Relaxed crystal structures

RhIn (Pm-3m), relaxed in r2SCAN+rVV10:
{"group": "Pm-3m", "cell": {"a": 3.191}, "sites": [["Rh", "1a", 0, 0, 0], ["In", "1b", 0.5, 0.5, 0.5]]}

RhPb (P6/mmm), relaxed in r2SCAN+rVV10:
{"group": "P6/mmm", "cell": {"a": 5.68, "c": 4.436}, "sites": [["Rh", "3f", 0.5, 0, 0], ["Pb", "1a", 0, 0, 0], ["Pb", "2d", "1/3", "2/3", 0.5]]}

RhHg2 (P4/mmm), relaxed in rev-vdW-DF2:
{"group": "P4/mmm", "cell": {"a": 4.598, "c": 3.039}, "sites": [["Rh", "1a", 0, 0, 0], ["Hg", "2e", 0, 0.5, 0.5]]}

RhSb2 (P21/c), relaxed in rev-vdW-DF2:
{"group": "P2_1/c", "cell": {"a": 6.679, "b": 6.624, "c": 6.757, "beta": 116.51}, "sites": [["Rh", "4e", 0.2718, -0.0005, 0.2874], ["Sb", "4e", 0.3443, 0.3615, 0.1754], ["Sb", "4e", 0.1508, 0.637, 0.3729]]}

NiRhAs (P4/nmm), relaxed in rev-vdW-DF2:
{"group": "P4/nmm", "origin": 2, "cell": {"a": 3.589, "c": 6.157}, "sites": [["Ni", "2a", 0.75, 0.25, 0], ["Rh", "2c", 0.25, 0.25, 0.3621], ["As", "2c", 0.25, 0.25, 0.7483]]}

TaRhTe2 (Pmna), relaxed in rev-vdW-DF2:
{"group": "Pmna", "cell": {"a": 8.029, "b": 7.418, "c": 6.376}, "sites": [["Ta", "4e", 0.3006, 0, 0], ["Rh", "4h", 0, 0.123, 0.1461], ["Te", "4h", 0, 0.2349, 0.7337], ["Te", "4g", 0.25, 0.3304, 0.25]]}

RhBiSb (P21/c), relaxed in rev-vdW-DF2:
{"group": "P2_1/c", "cell": {"a": 6.835, "b": 6.745, "c": 6.89, "beta": 116.71}, "sites": [["Rh", "4e", 0.282, 0.0069, 0.2902], ["Sb", "4e", 0.3467, 0.3595, 0.17], ["Bi", "4e", 0.1499, 0.6394, 0.3693]]}

RhGeTe (P21/c), relaxed in r2SCAN+rVV10:
{"group": "P2_1/c", "cell": {"a": 6.438, "b": 6.364, "c": 6.473, "beta": 115.93}, "sites": [["Rh", "4e", 0.2802, 0.0079, 0.289], ["Ge", "4e", 0.3536, 0.3508, 0.166], ["Te", "4e", 0.1606, 0.6228, 0.3592]]}
